Relaxed structures: I-43m Ca4Al6O13(100) on F-43m SiC(100)

1 cell of Ca4Al6O13(100) on 8 of SiC(100), with [001] along [001]; the film is strained by −0.9% and −0.9% in the plane and +1.0% along its normal. The learned potential PET-MAD placed the film on the substrate, for up to three pairs of terminations. DFT then relaxed up to 6 Å on each side of the interface, with the rest of the substrate held and the rest of the film rigid, and the same atoms of each slab alone.

The interface (30 Al, 72 C, 20 Ca, 65 O and 72 Si atoms), relaxed in r2SCAN+rVV10:
259
Lattice="6.1523 6.1523 0 -6.1523 6.1523 0 0 0 57.6" pbc="T T F"
Si 1.528 1.548 7.253
Si -1.548 4.625 7.253
Si 4.604 4.625 7.253
Si 1.528 7.701 7.253
C 1.538 2.413 8.895
C -1.538 3.746 8.892
C -1.538 5.489 8.895
C 4.614 5.489 8.895
C -4.614 6.822 8.892
C 1.538 6.822 8.892
C 1.538 8.565 8.895
C -1.538 9.898 8.892
Si 0 0.004 9.832
Si -3.076 3.081 9.832
Si -0.002 3.078 9.833
Si 3.076 3.081 9.832
Si -3.078 6.155 9.833
Si 0 6.157 9.832
Si 3.075 6.155 9.833
Si -0.002 9.231 9.833
C -0.082 1.541 10.938
C -3.158 4.617 10.938
C 0.082 4.617 10.937
C 2.994 4.617 10.938
C -2.994 7.693 10.937
C -0.082 7.693 10.938
C 3.158 7.693 10.937
C 0.082 10.769 10.937
Si 1.538 1.54 11.999
Si -1.539 4.617 11.999
Si 4.614 4.617 11.999
Si 1.538 7.693 11.999
Si -1.538 1.54 12.069
Si -4.615 4.616 12.069
Si 1.538 4.616 12.069
Si -1.538 7.692 12.069
C -1.538 3.093 13.119
C 1.538 3.063 13.119
C -1.539 6.139 13.119
C 4.614 6.139 13.119
C -4.615 6.169 13.119
C 1.538 6.169 13.119
C -1.538 9.245 13.119
C 1.538 9.216 13.119
Si 0 0 14.205
Si -3.076 3.076 14.205
Si 0 3.076 14.205
Si 3.076 3.076 14.205
Si -3.076 6.152 14.205
Si 0 6.152 14.205
Si 3.076 6.152 14.205
Si 0 9.229 14.205
C 0 1.538 15.292
C -3.076 4.614 15.292
C 0 4.614 15.292
C 3.076 4.614 15.292
C -3.076 7.69 15.292
C 0 7.69 15.292
C 3.076 7.69 15.292
C 0 10.767 15.292
Si -1.538 1.538 16.38
Si 1.538 1.538 16.38
Si -4.614 4.614 16.38
Si -1.538 4.614 16.38
Si 1.538 4.614 16.38
Si 4.614 4.614 16.38
Si -1.538 7.69 16.38
Si 1.538 7.69 16.38
C -1.538 3.076 17.467
C 1.538 3.076 17.467
C -4.614 6.152 17.467
C -1.538 6.152 17.467
C 1.538 6.152 17.467
C 4.614 6.152 17.467
C -1.538 9.229 17.467
C 1.538 9.229 17.467
Si 0 0 18.555
Si -3.076 3.076 18.555
Si 0 3.076 18.555
Si 3.076 3.076 18.555
Si -3.076 6.152 18.555
Si 0 6.152 18.555
Si 3.076 6.152 18.555
Si 0 9.229 18.555
C 0 1.538 19.643
C -3.076 4.614 19.643
C 0 4.614 19.643
C 3.076 4.614 19.643
C -3.076 7.69 19.643
C 0 7.69 19.643
C 3.076 7.69 19.643
C 0 10.767 19.643
Si -1.538 1.538 20.73
Si 1.538 1.538 20.73
Si -4.614 4.614 20.73
Si -1.538 4.614 20.73
Si 1.538 4.614 20.73
Si 4.614 4.614 20.73
Si -1.538 7.69 20.73
Si 1.538 7.69 20.73
C -1.537 3.083 21.81
C 1.531 3.063 21.806
C -4.608 6.145 21.828
C 4.608 6.144 21.817
C -1.552 6.166 21.836
C 1.542 6.162 21.809
C -1.52 9.214 21.827
C 1.532 9.239 21.815
Si -3.082 3.11 22.886
Si 0 3.064 22.9
Si 0.01 6.178 22.892
Si 3.068 6.164 22.905
Si -3.081 9.191 22.88
Si 0.02 9.228 22.945
Si -0.001 12.28 22.899
Si -3.09 6.16 22.962
C 3.056 4.551 23.924
C 0.02 4.654 23.933
C -0.029 1.478 23.972
C -3.071 4.584 24.046
C 3.089 7.77 23.961
C 0.001 10.784 24.039
C -3.116 7.726 24.056
C 0.065 7.669 24.051
Si 1.544 4.534 25.036
Si 4.544 4.614 25.035
Si -1.539 1.567 25.065
Si -1.464 4.627 25.056
Si -1.51 7.697 25.084
Si 1.403 1.567 25.181
Si -4.609 4.641 25.19
Si 1.664 7.708 25.171
C 3.961 6.205 25.987
C -1.463 6.124 26.129
C 2.283 6.102 26.072
C -1.558 9.266 26.135
C -0.872 3.063 26.16
C 0.85 3.116 26.165
C -4.635 6.16 26.258
C 1.598 9.229 26.299
Si -3.014 6.408 26.928
Si -0.011 9.257 27.031
Ca 0.395 5.311 27.506
Si 3.357 5.596 27.593
Si -1.767 3.007 27.851
Al -2.529 9.303 27.957
O -2.941 7.527 28.08
Ca 1.006 1.72 28.596
O -0.589 9.13 28.574
O -0.684 3.743 28.889
O 2.896 6.291 29.148
O 2.44 3.421 29.28
O -0.414 6.374 29.295
Al 2.946 8 29.773
Al -0.234 7.981 29.913
Al 2.551 4.816 30.276
Al -0.506 4.936 30.266
O -5.069 6.727 30.398
O 1.385 8.322 30.448
O 1.028 4.959 31.112
O 4.015 8.102 31.136
O -1.341 8.128 31.244
O -1.819 4.767 31.35
O 3.854 4.767 31.403
Ca -3.173 6.645 31.419
Ca 5.459 6.375 31.49
Al -1.976 3.289 32.284
Al -1.855 9.459 32.26
Ca 1.112 8.159 32.899
O -3.289 9.002 33.156
O -0.46 9.743 33.247
O -0.536 2.999 33.257
O -3.366 3.436 33.327
Ca 1.211 4.408 33.275
O -3.262 6.317 33.69
O 5.59 6.363 33.689
Al -0.36 1.751 34.486
Al -3.465 4.774 34.485
O 1.165 6.339 34.49
Al -3.423 7.865 34.49
Al -0.401 10.967 34.491
O 1.188 1.914 35.287
O 1.14 10.762 35.286
O -2.258 4.678 35.745
O 4.498 4.675 35.705
O -2.168 8.005 35.703
O -1.563 1.845 35.75
Ca -0.708 6.298 35.868
Ca 3.037 6.38 35.87
Al -1.913 3.263 36.706
Al -1.912 9.416 36.706
Ca 1.121 2.061 37.546
Ca 1.203 10.619 37.545
O 2.827 3.521 37.707
O -0.496 3.613 37.663
O 2.823 9.069 37.664
O -0.501 9.158 37.709
O 2.891 6.316 38.127
O -0.562 6.363 38.126
Al -0.401 4.815 38.928
Al 2.688 4.774 38.922
O -4.988 6.339 38.928
Al -0.36 7.904 38.923
Al 2.73 7.865 38.927
O 1.14 4.61 39.723
O 1.188 8.066 39.724
O -1.654 4.675 40.142
O 3.985 8.005 40.14
O 3.895 4.678 40.182
O -1.563 7.997 40.188
Ca 5.444 6.298 40.306
Ca -3.115 6.38 40.308
Al -1.912 3.263 41.144
Al -1.913 9.415 41.143
Ca 1.203 4.467 41.982
Ca 1.121 8.213 41.983
O 2.823 2.916 42.101
O -0.501 3.005 42.147
O -3.325 3.521 42.144
O -0.496 9.765 42.101
O -3.262 6.317 42.564
O 5.59 6.363 42.564
Al -0.36 1.751 43.36
Al -3.465 4.774 43.359
O 1.165 6.339 43.365
Al -3.423 7.865 43.364
Al -0.401 10.967 43.365
O 1.188 1.914 44.161
O 1.14 10.762 44.16
O -1.634 1.82 44.574
O -2.197 4.668 44.555
O 4.548 4.683 44.622
O -2.186 8.031 44.596
Ca -0.73 6.33 44.776
Ca 3.041 6.307 44.797
Al -1.923 3.252 45.525
Al -1.91 9.426 45.62
Ca 1.223 2.099 46.419
Ca 1.079 10.671 46.401
O -0.552 3.559 46.54
O 2.798 9.134 46.508
O 2.842 3.682 46.582
O -0.564 9.115 46.677
O -0.546 6.372 47.045
O 2.988 6.398 47.167
O -4.532 6.339 47.458
Al 2.457 7.936 47.659
Al -0.503 4.788 47.788
Al 2.711 4.83 47.915
Al -0.413 7.898 47.935
O 1.087 4.558 48.504
O 1.151 8.204 48.67
Ca -3.21 6.119 49.129
O -1.533 4.468 49.181
O -1.659 7.811 49.162
O 3.672 4.461 49.32
Al -2.704 9.007 49.774
Ca 0.318 3.566 50.226
O 2.023 2.128 50.358

The strained slab of I-43m Ca4Al6O13(100) alone (30 Al, 20 Ca and 65 O atoms), relaxed in r2SCAN+rVV10:
115
Lattice="6.1523 6.1523 0 -6.1523 6.1523 0 0 0 36" pbc="T T F"
O -3.027 7.198 6.54
Ca -1.754 5.407 6.742
Al -2.33 8.601 7.197
O -0.731 8.879 7.652
Ca 0.898 1.96 7.802
O 2.602 3.483 7.777
O -0.734 3.623 7.754
O 3.001 6.3 8.253
O -0.67 6.252 8.397
Al 2.68 4.744 8.986
Al -0.332 7.861 9.009
Al -0.429 4.668 9.138
Al 2.779 7.583 9.302
O -4.99 6.78 9.453
O 1.24 8.137 9.755
O 1.153 4.63 9.877
O 3.883 4.593 10.254
O -1.683 4.6 10.362
O 4.001 7.932 10.424
O -1.444 7.987 10.373
Ca 5.519 6.178 10.526
Ca -3.093 6.413 10.514
Al -1.908 9.397 11.292
Al -1.933 3.231 11.402
Ca 1.054 8.196 12.129
Ca 1.21 4.434 12.15
O 2.85 2.898 12.284
O -0.501 9.793 12.254
O -0.511 3.029 12.389
O -3.372 3.464 12.369
O -3.272 6.302 12.761
O 5.58 6.348 12.76
Al -0.37 1.737 13.556
Al -3.475 4.76 13.556
O 1.154 6.325 13.561
Al -3.433 7.85 13.56
Al -0.411 10.953 13.561
O 1.178 1.9 14.357
O 1.13 10.748 14.357
O -1.573 1.83 14.821
O -2.268 4.664 14.816
O 4.488 4.661 14.775
O -2.178 7.99 14.773
Ca -0.718 6.283 14.939
Ca 3.027 6.365 14.941
Al -1.923 3.248 15.776
Al -1.922 9.401 15.777
Ca 1.111 2.046 16.616
Ca 1.193 10.605 16.616
O -0.506 3.598 16.734
O 2.813 9.054 16.734
O 2.817 3.506 16.777
O -0.511 9.143 16.78
O -0.573 6.348 17.197
O 2.881 6.302 17.198
Al -0.411 4.8 17.998
Al 2.678 4.76 17.993
O -4.998 6.325 17.998
Al 2.719 7.85 17.998
Al -0.37 7.889 17.993
O 1.13 4.595 18.794
O 1.178 8.052 18.794
O -1.664 4.661 19.213
O 3.975 7.99 19.21
O 3.884 4.664 19.253
O -1.573 7.982 19.258
Ca 5.434 6.283 19.376
Ca -3.125 6.365 19.378
Al -1.922 3.249 20.214
Al -1.923 9.4 20.213
Ca 1.193 4.452 21.053
Ca 1.111 8.198 21.054
O 2.813 2.902 21.171
O -0.511 2.991 21.217
O -3.335 3.506 21.215
O -0.506 9.75 21.171
O -3.272 6.302 21.635
O 5.58 6.348 21.634
Al -0.37 1.737 22.43
Al -3.475 4.76 22.43
O 1.154 6.325 22.435
Al -3.433 7.85 22.435
Al -0.411 10.953 22.436
O 1.178 1.9 23.232
O 1.13 10.748 23.231
O -1.644 1.806 23.644
O -2.207 4.654 23.626
O 4.538 4.668 23.692
O -2.196 8.016 23.666
Ca -0.74 6.315 23.847
Ca 3.031 6.292 23.867
Al -1.933 3.238 24.595
Al -1.92 9.411 24.691
Ca 1.212 2.084 25.489
Ca 1.068 10.656 25.471
O -0.563 3.544 25.611
O 2.788 9.119 25.579
O 2.832 3.667 25.652
O -0.574 9.1 25.747
O -0.556 6.357 26.116
O 2.978 6.383 26.237
O -4.542 6.324 26.528
Al 2.446 7.921 26.729
Al -0.513 4.773 26.858
Al 2.7 4.816 26.986
Al -0.423 7.883 27.006
O 1.077 4.543 27.575
O 1.14 8.189 27.74
Ca -3.22 6.104 28.199
O -1.669 7.796 28.233
O -1.543 4.453 28.251
O 3.662 4.446 28.39
Al -2.714 8.992 28.844
Ca 0.307 3.552 29.297
O 2.012 2.113 29.428

The interface (30 Al, 72 C, 20 Ca, 65 O and 72 Si atoms), relaxed in r2SCAN+rVV10:
259
Lattice="6.1523 6.1523 0 -6.1523 6.1523 0 0 0 57.6" pbc="T T F"
C -1.54 3.111 6.813
C -4.616 6.187 6.813
C 1.537 6.187 6.813
C -1.539 9.264 6.813
Si -2.813 3.08 7.972
Si -0.267 3.081 7.971
Si -5.89 6.156 7.972
Si -3.343 6.157 7.971
Si 0.263 6.156 7.972
Si 2.809 6.157 7.971
Si -2.814 9.232 7.972
Si -0.267 9.233 7.971
C -0.004 1.541 9.021
C -3.08 4.617 9.021
C 0.003 4.617 9.021
C 3.072 4.617 9.021
C -3.073 7.693 9.021
C -0.004 7.693 9.021
C 3.079 7.693 9.021
C 0.003 10.769 9.021
Si 1.538 1.551 10.12
Si -1.538 4.627 10.12
Si 1.539 4.606 10.122
Si 4.615 4.627 10.12
Si -1.538 7.682 10.122
Si 1.539 7.704 10.12
Si 4.615 7.682 10.122
Si 1.539 10.758 10.122
C -1.54 3.078 11.194
C 1.538 3.078 11.2
C -4.616 6.154 11.194
C -1.538 6.154 11.2
C 1.537 6.154 11.194
C 4.614 6.154 11.2
C -1.54 9.23 11.194
C 1.538 9.23 11.2
Si 0 0 12.291
Si -3.076 3.077 12.291
Si -0.002 3.076 12.29
Si 3.076 3.077 12.291
Si -3.078 6.153 12.29
Si 0 6.153 12.291
Si 3.074 6.153 12.29
Si -0.002 9.229 12.29
C 0 1.538 13.37
C -3.076 4.614 13.37
C 0 4.614 13.37
C 3.076 4.614 13.37
C -3.076 7.69 13.37
C 0 7.69 13.37
C 3.076 7.69 13.37
C 0 10.767 13.37
Si -1.538 1.538 14.457
Si 1.538 1.538 14.457
Si -4.614 4.614 14.457
Si -1.538 4.614 14.457
Si 1.538 4.614 14.457
Si 4.614 4.614 14.457
Si -1.538 7.69 14.457
Si 1.538 7.69 14.457
C -1.538 3.076 15.545
C 1.538 3.076 15.545
C -4.614 6.152 15.545
C -1.538 6.152 15.545
C 1.538 6.152 15.545
C 4.614 6.152 15.545
C -1.538 9.229 15.545
C 1.538 9.229 15.545
Si 0 0 16.633
Si -3.076 3.076 16.633
Si 0 3.076 16.633
Si 3.076 3.076 16.633
Si -3.076 6.152 16.633
Si 0 6.152 16.633
Si 3.076 6.152 16.633
Si 0 9.229 16.633
C 0 1.538 17.72
C -3.076 4.614 17.72
C 0 4.614 17.72
C 3.076 4.614 17.72
C -3.076 7.69 17.72
C 0 7.69 17.72
C 3.076 7.69 17.72
C 0 10.767 17.72
Si -1.538 1.538 18.808
Si 1.538 1.538 18.808
Si -4.614 4.614 18.808
Si -1.538 4.614 18.808
Si 1.538 4.614 18.808
Si 4.614 4.614 18.808
Si -1.538 7.69 18.808
Si 1.538 7.69 18.808
C -1.538 3.076 19.895
C 1.538 3.076 19.895
C -4.614 6.152 19.895
C -1.538 6.152 19.895
C 1.538 6.152 19.895
C 4.614 6.152 19.895
C -1.538 9.229 19.895
C 1.538 9.229 19.895
Si 0.008 3.076 20.982
Si 3.078 3.083 20.989
Si -3.082 6.144 20.994
Si -6.144 6.159 20.988
Si -0.006 6.152 20.986
Si 3.078 6.155 20.982
Si -0.006 9.225 20.984
Si 3.072 9.224 20.982
C 0.031 1.546 22.07
C -3.095 4.598 22.076
C 0.005 4.609 22.068
C 3.091 4.623 22.069
C -3.083 7.693 22.081
C -0.028 7.69 22.068
C 3.076 7.692 22.063
C -0.002 10.766 22.072
Si -1.514 1.56 23.137
Si -1.542 4.564 23.149
Si 1.516 7.667 23.137
Si 1.56 1.573 23.198
Si 1.552 4.643 23.156
Si 4.63 4.664 23.171
Si -1.567 7.683 23.18
Si 1.51 10.716 23.178
C -1.512 3.053 24.237
C -1.55 6.119 24.221
C 1.552 6.163 24.219
C 4.64 6.199 24.241
C 1.567 3.118 24.295
C -4.633 6.133 24.277
C 1.497 9.177 24.253
C -1.563 9.264 24.277
Si -3.087 5.717 25.189
Si -0.004 0.359 25.305
Si 3.092 3.519 25.3
Si 0.029 6.118 25.311
Si -0.04 8.886 25.296
Si -0.004 3.109 25.416
Si 3.092 6.363 25.381
Si 3.073 9.014 25.358
O -0.03 4.64 26.122
C -3.038 4.397 26.327
C 3.189 4.853 26.437
C -0.303 7.533 26.351
C 0.213 1.658 26.452
Ca -1.483 5.735 27.924
Al 2.771 4.868 28.294
Ca 1.326 1.6 29.059
O 2.226 6.238 29.085
O 2.776 3.406 29.196
O -3.136 6.343 29.22
O -0.58 9.886 29.621
O -0.5 6.042 29.824
Al 1.105 6.456 30.39
Al -2.094 9.505 30.427
Al -2.059 6.412 30.594
Al 0.733 9.601 30.634
O -0.006 1.868 30.761
O 1.274 8.067 31.101
O -2.056 8 31.329
O 3.947 4.595 31.657
O 1.132 10.824 31.748
O -2.197 5.155 31.788
O 1.199 5.418 31.806
Ca -0.374 3.78 31.85
Ca 5.561 6.215 31.882
Al 2.604 4.938 32.703
Al -3.597 4.886 32.772
Ca 1.362 7.879 33.465
O 2.975 6.352 33.649
Ca -2.375 8.03 33.577
O 2.256 3.53 33.672
O -3.809 6.322 33.74
O -3.368 3.459 33.754
O -0.508 3.567 34.132
O 5.691 6.266 34.131
Al -2.05 3.364 34.927
Al 1.04 3.406 34.932
Al 4.143 6.427 34.933
Al -5.073 6.469 34.928
O -0.485 7.993 34.932
O 1.242 1.864 35.729
O 3.938 7.969 35.728
O 1.18 4.661 36.145
O 4.003 5.174 36.147
O -2.146 4.571 36.187
O -4.98 5.266 36.192
Ca -0.527 6.12 36.31
Ca -0.445 9.866 36.312
Al -3.562 4.916 37.148
Al 2.591 4.917 37.148
Ca 1.389 1.797 37.988
Ca 3.795 8.031 37.987
O 2.849 3.503 38.149
O -3.212 6.332 38.105
O 2.244 9.651 38.106
O 2.333 6.328 38.151
O -0.462 6.266 38.568
O -0.508 9.719 38.569
O -0.485 1.841 39.369
Al -2.009 6.427 39.37
Al 1.079 6.469 39.365
Al -2.05 9.516 39.364
Al 1.04 9.558 39.369
O -2.214 7.969 40.165
O 1.242 8.016 40.166
O 4.006 4.571 40.625
O -2.149 5.174 40.584
O 1.172 5.266 40.629
O 1.18 10.813 40.582
Ca -0.445 3.713 40.749
Ca 5.626 6.12 40.748
Al -3.561 4.917 41.586
Al 2.591 4.916 41.585
Ca 1.389 7.949 42.425
Ca -2.358 8.031 42.424
O 2.244 3.499 42.543
O 2.941 6.332 42.543
O -3.304 3.503 42.586
O -3.819 6.328 42.589
O -0.508 3.567 43.006
O 5.691 6.266 43.005
Al -2.05 3.364 43.801
Al 1.04 3.406 43.806
Al 4.143 6.427 43.807
Al -5.073 6.469 43.802
O -0.485 7.993 43.807
O 1.242 1.864 44.603
O 3.938 7.969 44.603
O -2.156 4.632 44.997
O 1.206 4.642 45.038
O -5.004 5.195 45.016
O 4.011 5.224 45.064
Ca -0.494 6.099 45.218
Ca -0.517 9.87 45.239
Al -3.572 4.905 45.967
Al 2.602 4.919 46.062
Ca 3.847 7.907 46.843
Ca 1.427 1.899 46.861
O 3.01 3.518 47.024
O -3.266 6.276 46.982
O 2.309 9.626 46.95
O 2.29 6.265 47.119
O -0.453 6.282 47.487
O -0.426 9.816 47.609
O -0.485 2.297 47.9
Al 1.111 9.285 48.101
Al -2.036 6.326 48.23
Al 1.074 6.415 48.377
Al -1.994 9.539 48.357
O -2.267 7.916 48.946
O 1.379 7.979 49.111
Ca -0.706 3.618 49.571
O 0.987 5.17 49.604
O -2.357 5.296 49.623
O 3.789 4.348 49.762
Al 2.182 4.125 50.216
Ca -3.258 7.146 50.668
O 1.456 2.699 50.8
